Relaxed surfaces of PK2Cs (P63mc)

Miller indices refer to the conventional cell with roughly a = 5.8 Å, c = 10.6 Å. A slab's termination, or an adsorbate's site, needn't be the most stable one. Unless it was free, the lattice is the bulk crystal's, which may come from another functional.

A (0001) slab (2 Cs, 4 K and 2 P atoms), relaxed in r2SCAN+rVV10 with the first 2 atoms held:
8
Lattice="5.7285 0 0 -2.8642 4.961 0 0 0 25.2216" pbc="T T F"
K 2.864 1.654 11.736
Cs 0 3.307 13.485
Cs 2.864 1.654 7.999
K 0 0 9.917
P 0 3.307 9.954
K 0 0 15.335
P 2.864 1.654 15.284
K 0 3.307 16.981

A (10-10) slab (6 Cs, 12 K and 6 P atoms), relaxed in r2SCAN+rVV10:
24
Lattice="5.7285 0 0 0 10.5904 0 0 0 31.263" pbc="T T F"
K 0 2.498 8.246
Cs 2.864 6.294 9.233
K 2.864 9.949 9.916
P 2.864 2.773 9.978
P 0 8.018 11.245
K 0 4.638 11.275
Cs 0 1.018 11.642
K 2.864 7.804 12.934
K 2.864 2.772 13.266
Cs 0 6.135 14.713
K 0 9.692 14.73
P 0 2.578 14.981
P 2.864 7.873 16.282
Cs 2.864 0.84 16.55
K 2.864 4.397 16.533
K 0 8.067 17.997
K 0 2.508 18.329
Cs 2.864 6.313 19.621
P 2.864 2.723 20.018
K 2.864 9.933 19.988
K 0 4.654 21.347
P 0 8.068 21.285
Cs 0 0.999 22.03
K 2.864 7.793 23.017

A (0001) slab (4 Cs, 8 K and 4 P atoms), relaxed in r2SCAN+rVV10 with the first 8 atoms held:
16
Lattice="5.7285 0 0 0 9.922 0 0 0 26.9704" pbc="T T F"
K 0 0 11.659
P 0 3.307 11.674
K 2.864 4.961 11.659
P 2.864 8.268 11.674
K 2.864 1.654 13.485
K 0 6.615 13.485
Cs 0 3.307 15.234
Cs 2.864 8.268 15.234
K 2.864 8.449 8.453
Cs 2.864 2.042 9.705
Cs 0 6.241 9.837
P 0 6.475 16.636
P 2.864 1.835 16.957
K 2.864 5.269 17.423
K 0 9.566 17.614
K 0 3.189 18.603

A (10-11) slab (6 Cs, 12 K and 6 P atoms), relaxed in r2SCAN+rVV10 with the first 8 atoms held:
24
Lattice="5.7285 0 0 2.8642 11.6948 0 0 0 29.1019" pbc="T T F"
K 2.864 0.562 12.683
K 5.728 6.058 13.431
K 2.864 9.902 13.405
P 2.864 3.717 14.161
P 5.728 9.214 14.909
K 5.728 3.002 15.652
Cs 2.864 6.941 15.671
Cs 2.864 0.743 16.419
K 5.73 2.955 8.445
K 2.864 7.103 8.569
K 5.73 11.571 8.76
P 5.729 5.774 9.879
P 2.866 11.489 10.367
Cs 5.728 8.985 11.096
K 2.864 4.897 11.156
Cs 5.728 2.832 12.065
K 2.864 10.157 17.221
K 2.865 4.004 17.881
K 5.729 7.807 17.939
P 5.728 1.565 18.69
P 2.865 6.965 19.223
K 2.864 1.254 20.229
Cs 5.729 5.071 20.585
Cs 2.863 9.585 21.215

A (21-30) slab (12 Cs, 24 K and 12 P atoms), relaxed in r2SCAN+rVV10 with the first 18 atoms held:
48
Lattice="10.5904 0 0 0 15.1561 0 0 0 27.6305" pbc="T T F"
K 2.668 10.826 11.94
K 7.963 10.826 11.94
P 2.683 7.578 12.565
Cs 6.243 7.578 12.565
K 9.789 7.578 12.565
Cs 0.947 4.33 13.19
K 4.494 4.33 13.19
P 7.978 4.33 13.19
K 2.668 1.083 13.815
K 7.963 1.083 13.815
P 2.683 12.991 14.44
Cs 6.243 12.991 14.44
K 9.789 12.991 14.44
Cs 0.947 9.743 15.065
K 4.494 9.743 15.065
P 7.978 9.743 15.065
K 2.668 6.495 15.69
K 7.963 6.495 15.69
K 2.528 0.032 8.232
Cs 6.223 12.242 8.228
Cs 0.856 8.853 8.719
P 2.781 12.056 9.076
K 9.862 12.129 9.078
K 4.728 9.134 9.426
P 8.044 8.944 9.562
K 8.018 5.836 9.8
K 2.681 5.225 10.059
Cs 6.186 2.077 10.327
K 9.892 1.954 10.788
P 2.686 2.12 10.798
P 8.015 14.14 11.245
K 4.589 13.961 11.305
Cs 1.041 14.076 11.488
Cs 6.336 3.245 16.142
K 9.884 3.361 16.326
P 2.72 3.181 16.386
P 7.981 0.045 16.832
K 4.597 0.211 16.843
Cs 0.891 0.088 17.303
K 7.977 12.096 17.572
K 2.723 11.485 17.83
P 2.749 8.378 18.069
K 10.023 8.187 18.205
K 4.566 5.192 18.553
P 8.076 5.266 18.554
Cs 6.151 8.468 18.911
K 7.823 2.133 19.399
Cs 0.928 5.08 19.403
